Relaxed surfaces of YMoN2 (P-1)

Miller indices refer to the conventional cell with roughly a = 6.4 Å, b = 6.6 Å, c = 5.6 Å, alpha = 72.5°, beta = 90.0°, gamma = 119.0°. A slab's termination, or an adsorbate's site, needn't be the most stable one. Unless it was free, the lattice is the bulk crystal's, which may come from another functional.

A (011) slab (12 Mo, 24 N and 12 Y atoms), relaxed in r2SCAN:
48
Lattice="6.374 0 0 3.1675 6.4585 0 0 0 27.0655" pbc="T T F"
N 3.935 3.936 7.615
Y 5.55 5.55 7.614
Y 8.747 5.646 7.559
N 3.953 0.875 7.715
N 7.183 3.832 7.671
N 0.797 0.927 7.776
Mo 2.532 2.425 8.015
Mo 5.429 2.45 8.04
Mo 7.265 3.819 9.782
Mo 3.829 3.884 9.82
N 5.55 5.314 9.945
N 8.727 5.416 9.905
N 2.394 2.273 10.018
N 5.538 2.388 10.017
Y 3.967 0.548 10.087
Y 0.783 0.565 10.1
Y 2.361 2.482 12.285
Y 5.541 2.475 12.271
N 7.146 4.126 12.346
N 3.931 4.216 12.335
N 0.788 0.669 12.411
N 3.937 0.776 12.402
Mo 5.666 5.652 12.587
Mo 8.595 5.687 12.632
Mo 0.89 0.598 14.433
Mo 3.819 0.632 14.478
N 5.554 2.069 14.731
N 2.339 2.159 14.72
N 5.548 5.509 14.663
N 8.697 5.615 14.655
Y 3.943 3.81 14.794
Y 7.123 3.802 14.78
N 3.947 3.896 17.048
N 7.091 4.011 17.048
Y 5.517 5.737 16.978
Y 8.702 5.72 16.965
N 3.934 0.97 17.12
N 0.758 0.869 17.161
Mo 5.655 2.4 17.245
Mo 2.219 2.465 17.283
Mo 4.055 3.835 19.026
Mo 6.953 3.859 19.051
N 8.687 5.358 19.289
N 2.302 2.453 19.395
N 5.531 5.41 19.351
Y 0.738 0.639 19.506
Y 3.935 0.735 19.451
N 5.55 2.349 19.451
